Relaxed structures: SrMnSi

The outermost plane of Sr on both faces of a (100) film of SrMnSi was replaced by Ca, Ba or La. The film has 15 atoms in its cell. They relaxed, at the in-plane lattice that an earlier step gave it.

A (100) film of SrMnSi, about 10 Å thick (on the ordered crystal's own axes), spin-polarized, relaxed in PBEsol:
15
Lattice="3.9262 0 0 0 9.0024 0 0 0 20.8574" pbc="T T F"
Sr 1.963 2.269 6.379
Si 1.963 7.977 6.57
Mn 0 8.977 6.979
Sr 0 6.205 8.298
Mn 1.963 0.103 8.728
Si 0 1.493 8.706
Sr 1.963 3.1 10.429
Si 1.963 7.477 10.429
Mn 0 8.885 10.429
Mn 1.963 0.103 12.129
Si 0 1.493 12.152
Sr 0 6.205 12.56
Mn 0 8.977 13.878
Si 1.963 7.977 14.288
Sr 1.963 2.269 14.479

A (100) film of SrMnSi, about 10 Å thick (on the ordered crystal's own axes), with Ca for the outermost Sr, spin-polarized, relaxed in PBEsol:
15
Lattice="3.9262 0 0 0 9.0024 0 0 0 21.0999" pbc="T T F"
Ca 1.963 2.125 6.646
Si 1.963 8.013 6.701
Mn 0 8.997 7.131
Sr 0 6.218 8.408
Si 0 1.527 8.839
Mn 1.963 0.122 8.875
Sr 1.963 3.142 10.55
Si 1.963 7.468 10.55
Mn 0 8.892 10.55
Mn 1.963 0.122 12.225
Si 0 1.527 12.261
Sr 0 6.218 12.692
Mn 0 8.997 13.969
Si 1.963 8.013 14.399
Ca 1.963 2.125 14.454

A (100) film of SrMnSi, about 10 Å thick (on the ordered crystal's own axes), with Ba for the outermost Sr, spin-polarized, relaxed in PBEsol:
15
Lattice="3.9262 0 0 0 9.0024 0 0 0 21.0999" pbc="T T F"
Ba 1.963 2.303 6.365
Si 1.963 7.904 6.719
Mn 0 8.951 7.094
Sr 0 6.199 8.477
Mn 1.963 0.12 8.826
Si 0 1.503 8.791
Sr 1.963 3.071 10.55
Si 1.963 7.536 10.55
Mn 0 8.94 10.55
Mn 1.963 0.12 12.274
Si 0 1.503 12.309
Sr 0 6.199 12.623
Mn 0 8.951 14.006
Si 1.963 7.904 14.381
Ba 1.963 2.303 14.735

A (100) film of SrMnSi, about 10 Å thick (on the ordered crystal's own axes), with La for the outermost Sr, spin-polarized, relaxed in PBEsol (doubtful):
15
Lattice="3.9262 0 0 0 9.0024 0 0 0 21.0999" pbc="T T F"
Si 1.963 8.16 6.871
La 1.963 2.077 7
Mn 0 0.071 7.544
Sr 0 6.176 8.227
Mn 1.963 0.051 9.18
Si 0 1.58 9.28
Sr 1.963 3.597 10.55
Si 1.963 7.095 10.55
Mn 0 8.584 10.55
Si 0 1.58 11.82
Mn 1.963 0.051 11.92
Sr 0 6.176 12.872
Mn 0 0.071 13.555
La 1.963 2.077 14.1
Si 1.963 8.16 14.229
